Relaxed surfaces of Ag2Ge2Sb2SSe5 (Pc)

Miller indices refer to the conventional cell with roughly a = 6.8 Å, b = 11.8 Å, c = 8.6 Å, beta = 118.5°. A slab's termination, or an adsorbate's site, needn't be the most stable one. Unless it was free, the lattice is the bulk crystal's, which may come from another functional.

A (010) slab (4 Ag, 4 Ge, 2 S, 4 Sb and 10 Se atoms), relaxed in r2SCAN:
24
Lattice="6.8259 0 0 2.8088 7.5132 0 0 0 25.8763" pbc="T T F"
Ge 1.5 2.614 7.509
Se 3.452 4.204 7.507
Se 2.414 0.381 8.525
Sb 4.929 2.652 9.047
Ag 3.081 6.249 9.127
S 7.149 3.836 9.161
Sb 6.144 6.702 10.655
Se 5.766 0.176 10.885
Se 3.928 3.928 11.112
Ag 1.391 3.001 11.32
Se 2.122 0.587 12.561
Ge 2.959 6.454 12.804
Ge 4.968 2.697 13.072
Se 6.939 4.344 13.316
Ag 6.208 6.757 14.556
Se 5.936 0.172 14.764
Se 3.758 3.933 14.991
Sb 1.327 2.945 15.222
S 2.331 0.08 16.716
Ag 5.09 2.493 16.75
Sb 2.92 6.408 16.83
Se 7.231 4.138 17.351
Se 5.461 0.448 18.369
Ge 6.318 6.371 18.367

A (010) slab (4 Ag, 4 Ge, 2 S, 4 Sb and 10 Se atoms), relaxed in r2SCAN:
24
Lattice="6.8259 0 0 2.8088 7.5132 0 0 0 25.9992" pbc="T T F"
Ge 5.017 2.516 7.507
Se 6.907 4.174 7.59
Se 5.849 0.291 8.582
Sb 1.475 2.658 9.196
Se 3.781 3.92 9.171
Ag 6.467 6.263 9.259
Sb 2.792 6.689 10.75
S 2.304 0.124 10.958
Se 7.308 4.02 11.224
Ag 4.803 3.017 11.442
Se 5.498 0.6 12.58
Ge 6.28 6.518 12.785
Ge 1.463 2.762 13.214
Se 3.489 4.357 13.419
Ag 2.794 6.773 14.557
Se 2.491 0.264 14.775
S 7.121 3.881 15.041
Sb 4.8 2.933 15.25
Ag 1.65 2.506 16.741
Se 5.79 0.163 16.828
Sb 6.293 6.415 16.803
Se 3.84 4.047 17.417
Se 2.089 0.417 18.409
Ge 3.009 6.272 18.492

A (101) slab (12 Ag, 12 Ge, 6 S, 12 Sb and 30 Se atoms), relaxed in r2SCAN with the first 24 atoms held:
72
Lattice="11.8354 0 0 0 13.1916 0 0 0 24.7021" pbc="T T F"
Sb 3.828 0.684 11.096
Ge 11.717 0.728 11.112
Sb 2.141 7.228 11.088
Ge 6.097 7.22 11.121
Ag 7.59 0.562 11.204
Ag 10.058 7.105 11.239
S 7.922 5.649 11.375
Se 9.791 12.264 11.465
Se 0.355 5.33 11.6
Se 5.52 11.864 11.599
Se 1.799 12.291 11.62
Se 4.132 5.608 11.671
Sb 9.695 3.438 13.032
Sb 8.007 10.085 13.04
Ge 5.738 3.429 13.065
Ag 4.245 9.963 13.148
Ge 0.118 10.129 13.056
Ag 1.778 3.314 13.182
S 3.913 1.859 13.319
Se 2.045 8.474 13.409
Se 11.48 1.54 13.544
Se 6.316 8.074 13.543
Se 7.704 1.818 13.614
Se 10.036 8.5 13.564
Sb 2.169 1.478 7.392
Sb 3.77 8.199 7.409
Ge 6.308 1.389 7.634
Ge 11.551 8.145 7.6
Se 5.372 6.212 7.655
Se 9.929 6.292 7.725
Se 0.524 12.731 7.725
Se 1.746 6.649 7.873
Se 4.205 13.134 7.904
S 7.849 12.908 8.002
Ag 7.632 7.423 8.088
Ag 10.1 0.767 8.154
Ge 0.079 4.531 9.149
Ag 4.184 4.391 9.214
Sb 8.022 4.436 9.167
Ge 5.703 10.981 9.191
Sb 9.661 10.955 9.155
Ag 1.774 10.884 9.268
S 3.85 9.388 9.612
Se 2.069 2.81 9.659
Se 10.045 2.886 9.751
Se 7.67 9.396 9.815
Se 6.242 2.518 10.019
Se 11.465 9.077 10.029
Sb 3.815 6.208 14.791
Ge 11.825 6.27 14.777
Sb 2.152 12.806 14.812
Ge 5.971 12.752 14.825
Ag 7.537 5.994 14.99
Ag 10.08 12.518 15.002
S 7.879 11.259 15.202
Se 9.815 4.713 15.28
Se 5.472 4.29 15.49
Se 1.815 4.695 15.532
Se 0.415 10.96 15.475
Se 4.09 11.212 15.583
Ge 11.82 2.353 16.242
Ge 5.895 8.894 16.265
Ag 4.042 2.134 16.376
Sb 7.946 2.318 16.438
Ag 1.983 8.751 16.379
Sb 9.77 8.957 16.436
S 4.131 7.523 16.938
Se 6.153 0.608 17.107
Se 1.844 0.93 17.09
Se 11.643 7.328 17.075
Se 9.981 0.911 17.177
Se 7.795 7.504 17.229

A (001) slab (8 Ag, 8 Ge, 4 S, 8 Sb and 20 Se atoms), relaxed in r2SCAN with the first 18 atoms held:
48
Lattice="6.8259 0 0 0 11.8354 0 0 0 29.392" pbc="T T F"
Ge 4.947 11.717 13.142
Sb 4.902 3.828 13.155
Ge 1.454 5.738 13.209
Sb 1.442 9.695 13.177
Ag 4.863 7.59 13.313
Ag 1.426 1.778 13.371
S 0.308 3.913 14.312
Se 3.788 9.791 14.375
Se 3.898 1.799 14.488
Se 0.442 7.704 14.578
Se 3.535 5.52 14.713
Se 0.173 11.48 14.679
Ge 2.939 0.118 16.899
Sb 6.259 2.141 16.933
Sb 2.893 8.007 16.911
Ge 6.271 6.097 16.966
Ag 2.855 4.245 17.069
Ag 6.244 10.058 17.128
Se 0.795 5.507 7.826
Ge 3.034 5.867 8.995
Sb 6.698 7.615 9.23
Sb 3.366 2.084 9.47
Ge 0.027 11.751 9.471
Ag 6.697 4.034 9.759
S 2.142 7.709 10.259
Ag 3.422 9.822 10.464
Se 5.675 1.871 10.658
Se 2.487 4.048 10.86
Se 5.967 9.978 10.927
Se 2.097 0.328 10.96
Se 5.499 6.261 11.087
S 5.146 7.888 18.047
Se 1.726 2.092 18.254
Se 1.936 10.058 18.265
Se 5.019 0.3 18.354
Se 5.233 4.18 18.366
Se 1.518 6.297 18.454
Ag 1.142 7.788 20.59
Sb 1.108 3.508 20.653
Sb 4.494 9.361 20.752
Ge 1.102 11.346 20.799
Ge 4.862 5.165 21.042
Ag 4.552 1.248 21.083
S 3.377 3.493 21.678
Se 3.513 7.11 21.78
Se 0.194 1.612 22.062
Se 6.735 9.459 22.099
Se 3.173 11.107 22.214
